Relaxed point defects in Pt2Ga2Al (P-3m1)

Each is one defect in a periodic cell, named by the atoms that it adds and removes. Nearby atoms may have rearranged, and its site needn't be the most stable one. Unless it was free, the lattice is the bulk crystal's, which may come from another functional.

One interstitial O atom (Al14Ga28OPt28), relaxed in r2SCAN with the lattice free:
71
Lattice="2.1335 -11.0858 0 6.4004 18.4763 0 6.4004 18.4763 10.3444" pbc="T T T"
Al 4.302 0.026 0.005
Al 6.409 3.653 0.005
Al 6.363 11.1 0.005
Pt 2.396 -1.372 0.814
Pt 4.325 2.482 0.805
Pt 6.151 6.002 0.814
Pt 2.135 6.158 0.839
Pt 4.223 9.892 0.805
Pt 8.526 10.149 0.814
Pt 6.391 13.49 0.805
O 6.402 18.476 1.689
Ga 4.269 12.317 1.831
Ga 4.389 -2.507 1.86
Ga 1.777 1.031 1.863
Ga 4.172 4.844 1.86
Ga 6.754 8.411 1.863
Ga 8.513 12.442 1.86
Ga 6.409 16.422 1.863
Ga 4.217 2.399 3.301
Ga 6.292 6.091 3.346
Ga 2.135 6.158 3.349
Ga 4.35 9.84 3.301
Ga 8.533 9.983 3.346
Ga 6.373 13.625 3.301
Ga 8.649 17.181 3.346
Pt 6.414 8.62 4.328
Pt 4.269 12.317 4.332
Pt 6.398 16.023 4.328
Pt 8.528 19.698 4.328
Pt 4.242 4.89 4.371
Pt 8.518 12.358 4.371
Pt 10.714 16.007 4.371
Al 6.402 18.476 5.143
Al 6.385 3.691 5.157
Al 4.296 7.372 5.18
Al 6.408 11.102 5.157
Al 8.537 14.813 5.18
Al 10.681 18.463 5.157
Al 8.507 22.156 5.18
Pt 6.423 6.162 6.03
Pt 4.313 9.847 5.987
Pt 8.529 9.833 6.03
Pt 6.386 13.59 5.987
Pt 8.522 17.26 6.03
Pt 10.641 20.904 5.987
Pt 8.536 24.634 5.978
Ga 8.534 12.328 6.974
Ga 10.68 16.008 6.974
Ga 10.66 23.395 6.974
Ga 10.669 30.793 6.971
Ga 6.408 8.62 7.055
Ga 6.401 16.017 7.055
Ga 8.532 19.703 7.055
Ga 8.538 9.857 8.542
Ga 6.4 13.556 8.49
Ga 8.537 17.24 8.542
Ga 10.664 20.933 8.49
Ga 8.536 24.634 8.475
Ga 12.799 24.635 8.542
Ga 10.676 28.328 8.49
Pt 8.542 12.391 9.426
Pt 10.731 15.969 9.426
Pt 10.601 23.371 9.426
Pt 10.669 30.793 9.452
Pt 6.403 16.026 9.611
Pt 8.523 19.701 9.611
Pt 12.814 27.09 9.611
Al 6.402 18.476 10.211
Al 8.534 14.759 10.338
Al 8.555 22.18 10.338
Al 10.652 25.878 10.338
